Relaxed crystal structures

As2S3 (Cmc21), relaxed in r2SCAN+rVV10:
{"group": "Cmc2_1", "cell": {"a": 10.749, "b": 10.196, "c": 4.572}, "sites": [["As", "8b", 0.1569, 0.1569, 0], ["S", "4a", 0, 0.2218, 0.3027], ["S", "8b", 0.1895, 0.3646, 0.8368]]}

As2SeS2 (P21), relaxed in r2SCAN+D4:
{"group": "P2_1", "cell": {"a": 5.54, "b": 4.409, "c": 11.63, "beta": 114.77}, "sites": [["As", "2a", 0.1518, 0.361, 0.928], ["As", "2a", 0.1563, 0.3568, 0.6302], ["S", "2a", 0.2509, 0.0202, 0.089], ["S", "2a", 0.2504, 0.0085, 0.5111], ["Se", "2a", 0.959, 0.0425, 0.7417]]}

As2SeS2 (Pna21), relaxed in r2SCAN+D4:
{"group": "Pna2_1", "cell": {"a": 10.036, "b": 11.616, "c": 4.418}, "sites": [["As", "4a", 0.3257, 0.9988, 0.361], ["As", "4a", 0.3303, 0.6993, 0.3585], ["S", "4a", 0.3733, 0.1392, 0.0176], ["S", "4a", 0.3771, 0.5605, 0.0125], ["Se", "4a", 0.2309, 0.8487, 0.0438]]}

SbAsS3 (Pna21), relaxed in r2SCAN+D4:
{"group": "Pna2_1", "cell": {"a": 10.343, "b": 11.373, "c": 4.53}, "sites": [["As", "4a", 0.3364, -0.0096, 0.361], ["Sb", "4a", 0.3613, 0.6796, 0.3785], ["S", "4a", 0.363, 0.1368, 0.0277], ["S", "4a", 0.3721, 0.5249, -0.0053], ["S", "4a", 0.2785, 0.8397, 0.0544]]}

SbAsS3 (Pna21), relaxed in r2SCAN+D4:
{"group": "Pna2_1", "cell": {"a": 10.475, "b": 11.189, "c": 4.621}, "sites": [["Sb", "4a", 0.3518, 0.0126, 0.3785], ["As", "4a", 0.3453, 0.6945, 0.3589], ["S", "4a", 0.3616, 0.1681, 1.0015], ["S", "4a", 0.3693, 0.5476, 0.0274], ["S", "4a", 0.2889, 0.8473, 0.0547]]}

SbAs3S6 (Pc), relaxed in r2SCAN+rVV10:
{"group": "Pc", "cell": {"a": 4.538, "b": 11.08, "c": 10.207, "beta": 87.71}, "sites": [["Sb", "2a", 0.3785, 0.43, 0.363], ["As", "2a", 0.342, 0.7501, 0.3406], ["As", "2a", 0.8605, 0.9306, 0.1526], ["As", "2a", 0.8829, 0.2377, 0.1611], ["S", "2a", -0.0054, 0.8968, 0.362], ["S", "2a", 0.5132, 0.7848, 0.132], ["S", "2a", 0.5582, 0.0866, 0.2158], ["S", "2a", 0.9977, 0.2703, 0.3731], ["S", "2a", 0.5538, 0.3884, 0.1354], ["S", "2a", 0.0572, 0.5924, 0.2765]]}

SbAs3S6 (P-1), relaxed in r2SCAN+rVV10:
{"group": "P-1", "cell": {"a": 11.713, "b": 9.682, "c": 4.288, "alpha": 89.16, "beta": 89.68, "gamma": 90.97}, "sites": [["Sb", "2i", 0.2567, 0.1763, 0.8966], ["As", "2i", 0.4857, 0.3215, 0.3654], ["As", "2i", 0.7601, 0.3151, 0.3468], ["As", "2i", 0.9743, 0.1846, 0.8487], ["S", "2i", 0.4022, 0.1176, 0.5017], ["S", "2i", 0.3509, 0.3986, 0.0248], ["S", "2i", 0.1132, 0.2944, 0.5555], ["S", "2i", 0.6192, 0.2129, 0.058], ["S", "2i", 0.8381, 0.111, 0.5042], ["S", "2i", 0.8941, 0.3837, -0.0093]]}

SbAs3S6 (Pc), relaxed in r2SCAN+rVV10:
{"group": "Pn", "cell": {"a": 11.701, "b": 9.682, "c": 4.29, "beta": 89.65}, "sites": [["Sb", "2a", 0.262, 0.9204, 0.897], ["As", "2a", 0.4832, 0.0708, 0.3663], ["As", "2a", 0.743, 0.5596, 0.151], ["As", "2a", 0.5219, 0.4332, 0.6506], ["S", "2a", 0.4082, 0.8646, 0.4983], ["S", "2a", 0.347, 0.1462, 0.0303], ["S", "2a", 0.1183, 0.0352, 0.5574], ["S", "2a", 0.61, 0.6301, 0.5039], ["S", "2a", 0.6571, 0.3581, 0.9998], ["S", "2a", 0.8839, 0.4547, 0.4421]]}
